SrPbSi2O6 (P4/mmm)

SrPbSi2O6 was derived from SrPbGe2O6 (P4/mmm; itself a randomly generated crystal) by replacing Ge by Si.

The geometry is from PBEsol (GPAW, 800 eV cutoff) under symmetry constraints. Single-point runs followed with revTPSS (VASP). Values from the machine-learned potential MACE-MPA-0 follow a separate relaxation.

Computing times, on virtual CPUs of a shared server
Method | k-points | One run
PBEsol (GPAW) | 6×6×8 | 4.1 min on 2 CPUs
revTPSS (VASP) | 6×6×8 | not given
MACE-MPA-0 | n/a | under 1 s on 1 CPU
One run is the wall time to compute the 10-atom cell from scratch, at fixed geometry with those k-points, plus any analysis of its bands, orbitals and charges, which differs between methods.

Spin-orbit coupling is left out of the properties listed below, though the crystal holds Pb.

Tetragonal, P4/mmm (No. 123), with a = 5.214 Å, c = 3.694 Å
O 2e (0, 1/2, 1/2), 4j (0.247, 0.247, 0)
Si 2f (0, 1/2, 0)
Sr 1b (0, 0, 1/2)
Pb 1d (1/2, 1/2, 1/2)

Si has 6 O at 1.84 to 1.85 Å.

Property | Method and value
Band gap (eV) | PBEsol gives 1.75, revTPSS gives 1.91
Formation energy (eV/atom) | PBEsol gives −2.365, MACE-MPA-0 gives −2.380
Volume per atom (Å³) | PBEsol gives 10.04, MACE-MPA-0 gives 10.35
Bulk modulus (GPa) | MACE-MPA-0 gives 178
Harmonic-mean electron mass (m_e) | PBEsol gives 0.307
Harmonic-mean hole mass (m_e) | PBEsol gives 0.67

In PBEsol the gap is indirect; the valence edge is mainly O p and Pb s; the conduction edge is mainly Si s and O s.

At 0 K, MACE-MPA-0 finds no imaginary vibration in a supercell of 80 atoms.